Relaxed structures: Sc2SiS

In Sc2SiS, every Sc atom was replaced by Y, In or Lu. Each began in the structure of Sc2SiS, and the atoms and the lattice relaxed within its symmetry.

Sc2SiS (R-3m), relaxed in BEEF-vdW (VASP):
{"group": "R-3m", "cell": {"a": 3.748, "c": 19.029}, "sites": [["S", "3b", 0, 0, 0.5], ["Sc", "6c", 0, 0, 0.2504], ["Si", "3a", 0, 0, 0]]}

Sc2SiS (R-3m), relaxed in r2SCAN+SOC (our DFT code):
{"group": "R-3m", "cell": {"a": 3.748, "c": 18.944}, "sites": [["S", "3b", 0, 0, 0.5], ["Sc", "6c", 0, 0, 0.2502], ["Si", "3a", 0, 0, 0]]}

Sc2SiS (R-3m), relaxed in HSE06 (our DFT code):
{"group": "R-3m", "cell": {"a": 3.75, "c": 18.85}, "sites": [["S", "3b", 0, 0, 0.5], ["Sc", "6c", 0, 0, 0.2508], ["Si", "3a", 0, 0, 0]]}

Y2SiS (R-3m), relaxed in r2SCAN (our DFT code):
{"group": "R-3m", "cell": {"a": 4.032, "c": 19.957}, "sites": [["S", "3b", 0, 0, 0.5], ["Si", "3a", 0, 0, 0], ["Y", "6c", 0, 0, 0.2513]]}

Y2SiS (R-3m), relaxed in r2SCAN+SOC (our DFT code):
{"group": "R-3m", "cell": {"a": 4.032, "c": 19.952}, "sites": [["S", "3b", 0, 0, 0.5], ["Si", "3a", 0, 0, 0], ["Y", "6c", 0, 0, 0.2514]]}

In2SiS (R-3m), relaxed in r2SCAN (our DFT code):
{"group": "R-3m", "cell": {"a": 3.88, "c": 20.071}, "sites": [["In", "6c", 0, 0, 0.253], ["S", "3b", 0, 0, 0.5], ["Si", "3a", 0, 0, 0]]}

In2SiS (R-3m), relaxed in PBEsol (our DFT code):
{"group": "R-3m", "cell": {"a": 3.832, "c": 20.114}, "sites": [["In", "6c", 0, 0, 0.252], ["S", "3b", 0, 0, 0.5], ["Si", "3a", 0, 0, 0]]}

In2SiS (R-3m), relaxed in r2SCAN+SOC (our DFT code):
{"group": "R-3m", "cell": {"a": 3.879, "c": 20.059}, "sites": [["In", "6c", 0, 0, 0.2531], ["S", "3b", 0, 0, 0.5], ["Si", "3a", 0, 0, 0]]}

In2SiS (R-3m), relaxed in HSE06 (our DFT code):
{"group": "R-3m", "cell": {"a": 3.872, "c": 20.111}, "sites": [["In", "6c", 0, 0, 0.2528], ["S", "3b", 0, 0, 0.5], ["Si", "3a", 0, 0, 0]]}

Lu2SiS (R-3m), relaxed in PBEsol (our DFT code):
{"group": "R-3m", "cell": {"a": 3.846, "c": 19.219}, "sites": [["Lu", "6c", 0, 0, 0.2499], ["S", "3b", 0, 0, 0.5], ["Si", "3a", 0, 0, 0]]}

Lu2SiS (R-3m), relaxed in BEEF-vdW (VASP):
{"group": "R-3m", "cell": {"a": 3.945, "c": 19.564}, "sites": [["Lu", "6c", 0, 0, 0.2524], ["S", "3b", 0, 0, 0.5], ["Si", "3a", 0, 0, 0]]}

Lu2SiS (R-3m), relaxed in r2SCAN+SOC (our DFT code):
{"group": "R-3m", "cell": {"a": 3.914, "c": 19.375}, "sites": [["Lu", "6c", 0, 0, 0.2517], ["S", "3b", 0, 0, 0.5], ["Si", "3a", 0, 0, 0]]}

Lu2SiS (R-3m), relaxed in HSE06 (our DFT code):
{"group": "R-3m", "cell": {"a": 3.949, "c": 19.443}, "sites": [["Lu", "6c", 0, 0, 0.2522], ["S", "3b", 0, 0, 0.5], ["Si", "3a", 0, 0, 0]]}

Lu2SiS (R-3m), held on the lattice of Sc2SiS, relaxed in r2SCAN (our DFT code):
{"group": "R-3m", "cell": {"a": 3.747, "c": 18.949}, "sites": [["Lu", "6c", 0, 0, 0.2497], ["S", "3b", 0, 0, 0.5], ["Si", "3a", 0, 0, 0]]}

Lu2SiS (R-3m), held on the lattice of Sc2SiS, relaxed in PBEsol (our DFT code):
{"group": "R-3m", "cell": {"a": 3.675, "c": 18.82}, "sites": [["Lu", "6c", 0, 0, 0.2482], ["S", "3b", 0, 0, 0.5], ["Si", "3a", 0, 0, 0]]}

Lu2SiS (R-3m), held on the lattice of Sc2SiS, relaxed in r2SCAN+SOC (our DFT code):
{"group": "R-3m", "cell": {"a": 3.748, "c": 18.942}, "sites": [["Lu", "6c", 0, 0, 0.2498], ["S", "3b", 0, 0, 0.5], ["Si", "3a", 0, 0, 0]]}

Lu2SiS (R-3m), held on the lattice of Sc2SiS, relaxed in HSE06 (our DFT code):
{"group": "R-3m", "cell": {"a": 3.75, "c": 18.849}, "sites": [["Lu", "6c", 0, 0, 0.2498], ["S", "3b", 0, 0, 0.5], ["Si", "3a", 0, 0, 0]]}
